Relaxed surfaces of WCo2B4 (Immm)

Miller indices refer to the conventional cell with roughly a = 3.0 Å, b = 3.1 Å, c = 12.4 Å. A slab's termination, or an adsorbate's site, needn't be the most stable one. Unless it was free, the lattice is the bulk crystal's, which may come from another functional.

A (001) slab (8 B, 4 Co and 2 W atoms), relaxed in r2SCAN:
14
Lattice="3.0109 0 0 0 3.0566 0 0 0 25.5013" pbc="T T F"
Co 1.505 0 7.464
B 0 1.528 7.723
B 1.505 1.528 8.707
W 0 0 9.663
B 1.505 1.528 10.579
B 0 1.528 11.532
Co 1.505 0 11.963
Co 0 1.528 13.538
B 1.505 0 13.969
B 0 0 14.922
W 1.505 1.528 15.839
B 0 0 16.795
B 1.505 0 17.779
Co 0 1.528 18.037

A (001) slab with O added as an adsorbate (32 B, 16 Co, 1 O and 8 W atoms), relaxed in r2SCAN with the first 36 atoms held:
57
Lattice="0 6.1133 0 -6.0218 -3.0566 0 0 0 25.5013" pbc="T T F"
Co -4.516 0 6.214
Co -1.505 0 6.214
Co -4.516 3.057 6.214
Co -1.505 3.057 6.214
B -3.011 -1.528 6.473
B -3.011 1.528 6.473
B 0 1.528 6.473
B 0 4.585 6.473
B -4.516 -1.528 7.457
B -4.516 1.528 7.457
B -1.505 1.528 7.457
B -1.505 4.585 7.457
W -3.011 0 8.413
W 0 0 8.413
W -3.011 3.057 8.413
W 0 3.057 8.413
B -4.516 -1.528 9.329
B -4.516 1.528 9.329
B -1.505 1.528 9.329
B -1.505 4.585 9.329
B -3.011 -1.528 10.282
B -3.011 1.528 10.282
B 0 1.528 10.282
B 0 4.585 10.282
Co -4.516 0 10.713
Co -1.505 0 10.713
Co -4.516 3.057 10.713
Co -1.505 3.057 10.713
Co -3.011 -1.528 12.288
Co -3.011 1.528 12.288
Co 0 1.528 12.288
Co 0 4.585 12.288
B -4.516 0 12.719
B -1.505 0 12.719
B -4.516 3.057 12.719
B -1.505 3.057 12.719
B -6.018 0.002 13.663
B -3.01 -0.001 13.683
B -0.001 -0.001 13.683
B -3.015 3.059 13.663
W -4.529 -1.517 14.605
W -4.504 1.54 14.605
W -1.505 1.507 14.56
W -1.505 4.581 14.584
B -6.016 0.009 15.498
B -3.017 3.066 15.498
B -2.978 -0.011 15.579
B -0.033 -0.011 15.579
B -1.505 3.071 16.44
B -4.499 0.007 16.525
B -4.534 3.064 16.525
Co -5.966 1.437 16.825
Co -2.917 1.577 16.799
Co -0.094 1.577 16.799
Co -3.067 4.493 16.825
B -1.505 0.311 17.648
O -1.505 5.222 18.101

A (001) slab with O added as an adsorbate (32 B, 16 Co, 1 O and 8 W atoms), relaxed in r2SCAN with the first 36 atoms held:
57
Lattice="0 6.1133 0 -6.0218 -3.0566 0 0 0 25.5013" pbc="T T F"
Co -4.516 0 6.214
Co -1.505 0 6.214
Co -4.516 3.057 6.214
Co -1.505 3.057 6.214
B -3.011 -1.528 6.473
B -3.011 1.528 6.473
B 0 1.528 6.473
B 0 4.585 6.473
B -4.516 -1.528 7.457
B -4.516 1.528 7.457
B -1.505 1.528 7.457
B -1.505 4.585 7.457
W -3.011 0 8.413
W 0 0 8.413
W -3.011 3.057 8.413
W 0 3.057 8.413
B -4.516 -1.528 9.329
B -4.516 1.528 9.329
B -1.505 1.528 9.329
B -1.505 4.585 9.329
B -3.011 -1.528 10.282
B -3.011 1.528 10.282
B 0 1.528 10.282
B 0 4.585 10.282
Co -4.516 0 10.713
Co -1.505 0 10.713
Co -4.516 3.057 10.713
Co -1.505 3.057 10.713
Co -3.011 -1.528 12.288
Co -3.011 1.528 12.288
Co 0 1.528 12.288
Co 0 4.585 12.288
B -4.516 0 12.719
B -1.505 0 12.719
B -4.516 3.057 12.719
B -1.505 3.057 12.719
B -3.011 0 13.663
B -6.019 3.057 13.68
B -3.014 3.057 13.68
B 0 3.057 13.663
W -4.516 -1.531 14.603
W -4.516 1.531 14.603
W -1.505 1.528 14.565
W -1.505 4.585 14.565
B -3.011 0 15.494
B 0 3.057 15.494
B -0.017 0 15.558
B -2.993 3.057 15.558
B -4.516 0 16.502
B -1.476 0 16.579
B -4.516 3.057 16.574
B -1.535 3.057 16.579
Co -2.881 -1.425 16.793
Co -2.881 1.425 16.793
Co -0.13 1.632 16.793
Co -0.13 4.481 16.793
O -4.516 3.057 17.895

A (001) slab (32 B, 16 Co and 8 W atoms), relaxed in r2SCAN with the first 36 atoms held:
56
Lattice="0 6.1133 0 -6.0218 -3.0566 0 0 0 25.5013" pbc="T T F"
Co -4.516 0 6.214
Co -1.505 0 6.214
Co -4.516 3.057 6.214
Co -1.505 3.057 6.214
B -3.011 -1.528 6.473
B -3.011 1.528 6.473
B 0 1.528 6.473
B 0 4.585 6.473
B -4.516 -1.528 7.457
B -4.516 1.528 7.457
B -1.505 1.528 7.457
B -1.505 4.585 7.457
W -3.011 0 8.413
W 0 0 8.413
W -3.011 3.057 8.413
W 0 3.057 8.413
B -4.516 -1.528 9.329
B -4.516 1.528 9.329
B -1.505 1.528 9.329
B -1.505 4.585 9.329
B -3.011 -1.528 10.282
B -3.011 1.528 10.282
B 0 1.528 10.282
B 0 4.585 10.282
Co -4.516 0 10.713
Co -1.505 0 10.713
Co -4.516 3.057 10.713
Co -1.505 3.057 10.713
Co -3.011 -1.528 12.288
Co -3.011 1.528 12.288
Co 0 1.528 12.288
Co 0 4.585 12.288
B -4.516 0 12.719
B -1.505 0 12.719
B -4.516 3.057 12.719
B -1.505 3.057 12.719
B -3.01 0 13.672
B 0 0 13.672
B -3.011 3.056 13.672
B 0 3.056 13.672
W -4.516 -1.528 14.588
W -4.516 1.528 14.589
W -1.505 1.528 14.588
W -1.505 4.585 14.588
B -6.021 -0.001 15.544
B -3.01 -0.001 15.545
B -6.021 3.056 15.543
B -3.011 3.056 15.543
B -4.516 -0.001 16.527
B -1.504 -0.001 16.528
B -4.516 3.056 16.527
B -1.505 3.056 16.528
Co -6.021 -1.53 16.786
Co -3.007 1.529 16.786
Co -3.008 4.583 16.786
Co 0 4.585 16.786
